Relaxed structures: Al0.125Ga0.875As/Al0.5625Ga0.4375As0.6875Sb0.3125 on GaAs(001)

Each layer is strained to the substrate's lattice, and an alloy is one quasirandom cell.

Bulk Al0.5625Ga0.4375As0.6875Sb0.3125, strained in its (001) plane (9 Al, 11 As, 7 Ga and 5 Sb atoms), relaxed in r2SCAN+rVV10:
32
Lattice="7.9917 0 0 0 7.9917 0 0 0 11.9077" pbc="T T T"
Al 3.98 0.006 0.763
Ga 3.998 3.98 0.771
Al 7.99 4.075 0.872
Al 0.012 7.901 0.859
As 2.03 0.01 2.239
As 5.961 0 2.238
As 2.031 3.986 2.23
As 5.959 3.996 2.232
Al 2.097 5.989 3.605
Ga 5.886 5.976 3.647
Al 2.01 2.004 3.677
Ga 5.983 2.019 3.695
As 0.018 2.04 5.114
As 3.983 2.013 5.133
Sb 0.005 5.978 5.14
As 3.969 5.973 5.126
Ga 3.998 7.976 6.509
Al 7.985 0.129 6.596
Ga 3.937 4.007 6.59
Ga 0.086 3.911 6.702
As 2.048 4.008 8.164
Sb 5.969 4.001 8.195
Sb 2.031 7.984 8.176
Sb 5.958 7.97 8.191
Al 2.116 2.102 9.673
Ga 5.865 1.991 9.778
Al 2.006 5.896 9.754
Al 5.998 5.985 9.878
Sb 0.011 2.003 11.217
As 3.972 5.978 11.25
As 3.958 2.005 11.253
As 0.033 5.975 11.254

A superlattice of the two layers (18 Al, 42 As, 30 Ga and 6 Sb atoms), relaxed in r2SCAN:
96
Lattice="7.9917 0 0 0 7.9917 0 0 0 34.8191" pbc="T T T"
Ga 3.995 0.013 0.623
Ga 4 3.981 0.615
Al 7.98 0.103 0.697
Ga 7.981 3.913 0.674
As 2.009 0.024 2.075
As 5.97 0.024 2.084
As 2.009 3.972 2.065
As 5.974 3.97 2.077
Ga 2.018 2 3.521
Al 5.967 1.999 3.523
Ga 1.997 5.991 3.473
Ga 5.99 5.991 3.477
As 7.988 1.999 4.914
As 3.992 5.992 4.906
As 7.991 5.993 4.902
As 3.994 2 4.954
Ga 0 3.998 6.335
Ga 3.991 4.006 6.35
Ga 0 7.99 6.334
Ga 3.992 7.982 6.348
As 1.993 4.001 7.763
As 5.994 4 7.761
As 1.993 7.987 7.763
As 5.995 7.988 7.762
Ga 1.996 2 9.181
Ga 5.993 2 9.181
Ga 1.994 5.993 9.185
Ga 5.994 5.992 9.186
As -0.001 1.996 10.606
As 3.994 1.999 10.605
As 0 5.995 10.604
As 3.993 5.994 10.605
Ga 0.001 4 12.023
Ga 3.994 3.998 12.029
Ga 3.993 7.99 12.028
Al 7.99 7.987 12.023
As 5.996 3.998 13.446
As 1.992 7.987 13.447
As 5.997 7.989 13.443
As 1.994 4 13.454
Ga 1.989 1.995 14.867
Al 6.002 1.996 14.856
Ga 2 5.996 14.885
Ga 5.993 5.994 14.873
As 4.004 1.987 16.259
As 7.983 1.992 16.299
As 4.002 6.001 16.31
As 7.986 5.999 16.314
Al 4.007 0.026 17.719
Al 7.983 0.007 17.742
Al 0.002 3.989 17.717
Ga 3.999 3.967 17.686
As 2.013 0.031 19.134
As 2.014 3.97 19.119
As 5.981 3.974 19.126
As 5.982 0.026 19.179
Al 2.08 5.99 20.485
Ga 5.917 5.966 20.542
Al 2.011 2.007 20.597
Ga 5.985 2.031 20.635
As 0.025 2.045 22.047
As 3.971 5.967 22.004
As 3.979 2.014 22.061
Sb 0.016 5.978 22.063
Ga 3.999 7.959 23.42
Al 7.989 0.129 23.524
Ga 3.936 4.016 23.506
Ga 0.092 3.915 23.633
As 2.053 4.012 25.094
Sb 5.968 4.006 25.121
Sb 2.036 7.98 25.103
Sb 5.958 7.967 25.117
Al 2.117 2.104 26.602
Ga 5.865 1.992 26.709
Al 2.007 5.894 26.69
Al 5.999 5.984 26.814
Sb 0.015 2.008 28.157
As 3.956 2.009 28.187
As 0.036 5.969 28.193
As 3.971 5.973 28.189
Al 3.972 0.006 29.6
Ga 3.998 3.978 29.631
Al 0.001 4.077 29.734
Al 0.023 7.897 29.702
As 2.035 0.004 31.099
As 2.034 3.987 31.105
As 5.959 3.998 31.101
As 5.958 7.989 31.055
Al 2.003 1.996 32.55
Ga 5.986 1.989 32.535
Al 2.119 5.991 32.488
Ga 5.877 6.002 32.496
As 3.996 1.992 33.985
As 7.988 1.993 33.979
As 3.99 5.997 34.029
Sb 7.989 6.002 33.983
